Relaxed crystal structures

CaCrMoO4 (Pmmn), relaxed in r2SCAN+U:
{"group": "Pmmn", "origin": 2, "cell": {"a": 11.123, "b": 5.948, "c": 5.322}, "sites": [["Ca", "2b", 0.25, 0.75, 0.6459], ["Ca", "2a", 0.25, 0.25, 0.0285], ["Mo", "4d", 0.5, 0.5, 0.5], ["Cr", "4f", 0.5104, 0.25, -0.0096], ["O", "4f", 0.4076, 0.25, 0.2951], ["O", "4f", 0.6065, 0.25, 0.6746], ["O", "8g", 0.6013, 0.5015, 0.1561]]}

GeMo2O6 (Pnnm), relaxed in r2SCAN+U:
{"group": "Pnnm", "cell": {"a": 13.971, "b": 4.65, "c": 2.982}, "sites": [["Ge", "2a", 0, 0, 0], ["Mo", "4g", 0.3378, 0.0024, 0], ["O", "4g", 0.0918, 0.2906, 0], ["O", "4g", 0.4367, 0.3171, 0], ["O", "4g", 0.2333, 0.7197, 0]]}

Mo3O4(OH)2 (P21/c), relaxed in r2SCAN+U:
{"group": "P2_1/c", "cell": {"a": 3.166, "b": 4.596, "c": 15.543, "beta": 101.05}, "sites": [["Mo", "2a", 0, 0, 0], ["Mo", "4e", 0.3333, 0.0042, 0.3412], ["O", "4e", 0.1208, 0.2432, 0.1133], ["O", "4e", 0.217, 0.7185, 0.713], ["O", "4e", 0.4263, 0.2258, 0.9484], ["H", "4e", 0.1811, 0.5398, 0.6744]]}

RbMoO2 (R-3m), relaxed in r2SCAN+U:
{"group": "R-3m", "cell": {"a": 3.311, "c": 18.696}, "sites": [["Rb", "3a", 0, 0, 0], ["Mo", "3b", 0, 0, 0.5], ["O", "6c", 0, 0, 0.2226]]}

WMo3O8 (C2/m), relaxed in r2SCAN+U:
{"group": "C2/m", "cell": {"a": 9.45, "b": 6.355, "c": 4.722, "beta": 90.97}, "sites": [["Mo", "2a", 0, 0, 0], ["W", "2b", 0, 0.5, 0], ["Mo", "4f", 0.25, 0.25, 0.5], ["O", "8j", 0.0927, 0.2728, 0.808], ["O", "4i", 0.1502, 0, 0.3142], ["O", "4i", 0.1504, 0.5, 0.2828]]}

WMoO4 (Pmc21), relaxed in r2SCAN+U:
{"group": "Pmc2_1", "cell": {"a": 3.225, "b": 4.802, "c": 10.036}, "sites": [["Mo", "2a", 0, 0.7229, 0.1426], ["W", "2b", 0.5, 0.7843, 0.8697], ["O", "2a", 0, 0.9577, 0.9631], ["O", "2a", 0, 0.419, 0.2941], ["O", "2b", 0.5, 0.5624, 0.033], ["O", "2b", 0.5, 0.0663, 0.7409]]}
